Relaxed structures: In0.875Ga0.125As/In0.5Al0.5As on In0.375Al0.625As(110)

Each layer is strained to the substrate's lattice, and an alloy is one quasirandom cell.

A superlattice of the two layers (Al16As64Ga4In44), relaxed in r2SCAN:
128
Lattice="8.235 0 0 0 11.646 0 0 0 34.2273" pbc="T T T"
In 8.218 0.006 1.011
As 6.172 4.245 0.983
In 4.138 5.86 1.012
As 2.069 10.116 0.989
As 6.169 10.071 1.016
In 4.138 0.016 1.09
As 2.069 4.309 1.138
In 8.22 5.856 1.096
As 8.233 1.361 3.246
In 6.159 2.896 3.238
As 4.127 7.218 3.238
In 2.082 8.788 3.24
In 2.088 2.885 3.337
As 8.233 7.262 3.3
In 6.16 8.792 3.312
As 4.135 1.282 3.406
As 6.182 4.307 5.429
As 2.152 10.213 5.435
As 2.058 4.352 5.498
In 4.14 5.872 5.464
In 8.216 5.882 5.498
Ga 4.139 11.605 5.502
In 8.214 11.632 5.466
As 6.086 10.135 5.585
As 4.114 1.307 7.567
As 0.005 1.401 7.646
In 6.15 2.896 7.615
As 4.212 7.311 7.645
In 2.075 8.78 7.621
In 2.088 2.907 7.654
As 8.139 7.345 7.659
Ga 6.157 8.762 7.653
As 6.161 4.276 9.833
In 4.134 5.864 9.821
In 8.215 5.855 9.831
As 6.17 10.047 9.759
As 2.06 10.137 9.84
In 8.206 11.633 9.825
As 2.07 4.311 9.852
In 4.142 11.644 9.855
As 8.224 1.374 12.034
As 4.12 7.219 12.041
As 8.231 7.245 12.05
In 2.086 2.89 12.066
In 6.151 2.899 12.054
In 2.074 8.775 12.052
In 6.159 8.784 12.073
As 4.133 1.285 12.176
As 6.172 4.298 14.246
As 2.148 10.232 14.216
As 2.056 4.325 14.255
In 4.13 5.86 14.255
In 8.215 5.871 14.258
As 6.08 10.149 14.343
Ga 4.134 11.615 14.287
In 8.209 11.643 14.25
As 4.118 1.224 16.428
As 0.001 1.392 16.442
In 2.107 2.875 16.416
In 6.129 2.862 16.412
As 4.204 7.325 16.416
As 8.127 7.406 16.374
In 2.08 8.812 16.402
Ga 6.127 8.8 16.428
As 2.06 4.385 18.538
In 8.192 5.908 18.519
Al 4.146 11.593 18.547
As 6.167 4.3 18.584
In 4.151 5.908 18.61
As 6.062 10.076 18.567
As 2.152 10.231 18.585
In 8.185 11.604 18.612
As 4.126 1.238 20.66
In 2.101 2.889 20.679
As 8.134 7.407 20.655
Al 6.147 8.804 20.701
As 0 1.364 20.817
In 6.139 2.885 20.771
As 4.23 7.306 20.822
In 2.094 8.808 20.77
As 2.165 4.491 22.747
Al 4.146 5.901 22.821
In 8.198 5.9 22.786
As 6.178 10.204 22.76
Al 4.15 11.62 22.786
Al 8.203 11.627 22.818
As 6.06 4.39 22.919
As 2.059 10.325 22.914
As 4.233 1.355 24.841
As 8.129 1.471 24.754
In 2.098 2.885 24.809
Al 6.144 2.885 24.846
As 4.117 7.411 24.755
As 0.002 7.518 24.843
Al 2.09 8.817 24.842
Al 6.147 8.811 24.818
As 2.164 10.206 26.848
As 6.174 4.266 26.856
As 2.058 4.377 26.941
In 4.152 5.906 26.915
In 8.198 5.905 26.903
As 6.065 10.095 26.932
Al 4.15 11.614 26.894
In 8.199 11.622 26.913
As 4.121 1.229 29.013
As 8.133 7.421 29.024
As 0.004 1.348 29.145
In 2.102 2.881 29.071
In 6.141 2.881 29.079
As 4.234 7.304 29.137
In 2.099 8.822 29.079
Al 6.147 8.814 29.053
As 2.162 4.516 31.108
Al 4.152 5.911 31.147
In 8.198 5.91 31.144
As 6.18 10.191 31.12
Al 4.151 11.609 31.127
As 6.068 4.398 31.224
Al 8.204 11.616 31.153
As 2.059 10.305 31.257
As 4.225 1.437 33.098
As 8.132 1.482 33.073
As 4.12 7.397 33.101
In 2.079 2.914 33.164
Al 6.159 2.912 33.164
As 0.005 7.464 33.242
Al 2.078 8.782 33.183
Al 6.165 8.776 33.162
